Relaxed structures from a DFT study of S substituting for Ru at the Σ7 (321)[-111] symmetric tilt grain boundary in CsCl-type RuAl

They can include metastable forms and reference structures, such as a clean host or a free molecule. Learned potentials proposed many of the starting structures, and made any amorphous part.

A slab (Al90Ru89S, net moment 8.2 μB), relaxed in r2SCAN with the first 24 atoms held:
180
Lattice="8.6113 -6.4441 0 6.889 6.4441 0 0 0 36.19" pbc="T T F"
Al 6.046 -1.102 15.931
Al 11.212 -1.102 15.931
Al 7.768 5.342 15.931
Ru 3.434 -1.059 16.024
Ru 8.601 -1.059 16.024
Ru 13.768 -1.059 16.024
Ru 1.659 0.991 17.229
Ru 6.826 0.991 17.229
Ru 11.992 0.991 17.229
Al 7.652 -5.491 17.29
Al 4.207 0.953 17.29
Al 9.374 0.953 17.29
Ru 6.867 -3.093 17.421
Ru 12.033 -3.093 17.421
Ru 8.589 3.351 17.421
Al 4.282 -3.061 17.555
Al 9.449 -3.061 17.555
Al 6.005 3.383 17.555
Ru 3.332 -0.911 18.633
Ru 8.499 -0.911 18.633
Ru 13.665 -0.911 18.633
Al 5.945 -0.894 18.704
Al 11.111 -0.894 18.704
Al 7.667 5.55 18.704
Al 7.631 -5.663 6.506
Al 4.186 0.781 6.506
Al 9.353 0.781 6.506
Ru 1.624 0.766 6.578
Ru 6.791 0.766 6.578
Ru 11.958 0.766 6.578
Ru 5.246 -1.435 7.225
Ru 10.413 -1.435 7.225
Ru 6.968 5.009 7.225
Al 2.677 -1.515 7.281
Al 7.844 -1.515 7.281
Al 13.01 -1.515 7.281
Ru 8.779 -3.811 7.876
Ru 5.334 2.633 7.876
Ru 10.501 2.633 7.876
Al 6.173 -3.742 7.994
Al 11.34 -3.742 7.994
Al 7.896 2.702 7.994
Ru 3.469 0.365 8.843
Ru 8.636 0.365 8.843
Ru 13.802 0.365 8.844
Al 0.884 0.329 8.906
Al 6.05 0.329 8.906
Al 11.217 0.329 8.906
Ru 6.952 -1.952 9.628
Ru 12.119 -1.952 9.628
Al 4.36 -1.943 9.615
Al 9.527 -1.944 9.615
Al 6.082 4.5 9.615
Ru 8.674 4.492 9.628
Al 7.852 -4.229 10.344
Al 4.407 2.215 10.344
Al 9.574 2.215 10.344
Ru 10.421 -4.228 10.375
Ru 6.976 2.216 10.375
Ru 12.143 2.216 10.375
Al 2.619 -0.107 11.22
Ru 5.199 -0.102 11.215
Al 7.785 -0.106 11.221
Ru 10.366 -0.102 11.215
Al 12.952 -0.106 11.221
Ru 6.921 6.342 11.215
Ru 3.467 -2.402 12.016
Al 6.038 -2.399 12.049
Ru 8.634 -2.402 12.016
Al 11.205 -2.399 12.049
Ru 5.189 4.042 12.016
Al 7.76 4.045 12.049
Al 9.552 -4.683 12.733
Al 6.108 1.761 12.733
Al 11.275 1.761 12.733
Ru 6.962 -4.68 12.751
Ru 3.517 1.765 12.751
Ru 8.684 1.764 12.751
Ru 1.738 -0.558 13.602
Al 4.332 -0.572 13.589
Ru 6.905 -0.559 13.602
Al 9.499 -0.572 13.588
Ru 12.072 -0.559 13.602
Al 14.666 -0.572 13.589
Al 7.702 -2.863 14.445
Al 4.258 3.581 14.444
Al 9.425 3.581 14.444
Ru 5.11 -2.897 14.513
Ru 10.276 -2.897 14.513
Ru 6.832 3.547 14.514
Al 2.777 1.298 15.032
Al 7.944 1.297 15.032
Al 13.11 1.297 15.032
Ru 8.77 -5.151 15.141
Ru 5.325 1.293 15.142
Ru 10.492 1.293 15.141
Ru 8.638 -4.946 19.434
Ru 5.192 1.495 19.433
Ru 10.358 1.494 19.437
Al 2.626 1.498 19.507
Al 7.792 1.492 19.507
Al 12.959 1.49 19.512
Ru 5.065 -2.69 20.148
Ru 6.789 3.754 20.146
Al 7.638 -2.707 20.176
Ru 10.234 -2.684 20.156
Al 4.193 3.74 20.171
Al 9.358 3.737 20.167
Ru 1.687 -0.375 21.021
Al 4.281 -0.355 21.026
Ru 6.855 -0.38 21.025
Al 9.449 -0.359 21.038
Ru 12.019 -0.379 21.037
Al 14.613 -0.36 21.024
Ru 6.862 -4.515 21.838
Al 9.452 -4.516 21.842
Ru 3.419 1.942 21.83
Al 6.006 1.927 21.839
Ru 8.585 1.934 21.829
Al 11.168 1.918 21.842
Ru 3.398 -2.216 22.565
Al 5.967 -2.224 22.563
Ru 8.566 -2.218 22.585
Al 11.146 -2.216 22.611
Ru 5.119 4.23 22.575
Al 7.686 4.222 22.559
Ru 8.58 -6.36 23.418
Al 2.557 0.09 23.402
Ru 5.139 0.09 23.421
Al 7.73 0.087 23.415
Ru 10.308 0.077 23.444
Al 12.886 0.066 23.443
Al 7.729 -4.066 24.22
Ru 10.31 -4.058 24.223
Al 4.283 2.406 24.203
Ru 6.873 2.383 24.209
Al 9.454 2.383 24.198
Ru 12.031 2.374 24.215
Ru 6.83 -1.767 24.95
Ru 8.563 4.675 24.936
Al 4.252 -1.762 24.953
Al 9.425 -1.77 25.003
Al 5.974 4.689 24.966
Ru 12.008 -1.77 25.067
Ru 13.765 0.531 25.838
Al 0.861 0.55 25.809
Ru 3.438 0.562 25.79
Al 6.031 0.552 25.83
Ru 8.598 0.556 25.813
Al 11.194 0.538 25.865
Al 6.009 -3.606 26.596
Ru 8.592 -3.625 26.602
Al 11.166 -3.604 26.635
Ru 5.157 2.846 26.599
Ru 10.321 2.838 26.57
Al 7.744 2.852 26.601
Al 2.527 -1.337 27.242
Al 7.629 -1.323 27.242
Ru 5.096 -1.296 27.331
Ru 6.848 5.16 27.323
Al 12.86 -1.333 27.44
Ru 10.225 -1.291 27.473
Al 4.362 1.028 28.14
Al 9.511 1.102 28.215
Al 7.763 -5.441 28.258
Ru 1.789 0.935 28.254
Ru 6.942 1.014 28.322
Ru 12.101 1.012 28.286
Al 9.483 -3.271 28.913
Al 4.326 -3.153 28.913
Al 6.051 3.357 28.916
Ru 6.886 -3.066 28.971
Ru 8.63 3.4 28.981
Ru 8.479 -0.929 29.531
Ru 3.258 -0.858 29.59
Al 5.827 -0.828 29.66
Al 7.553 5.618 29.698
Ru 13.714 -0.899 29.762
Al 11.045 -0.797 29.789
S 12.386 -1.151 31.526
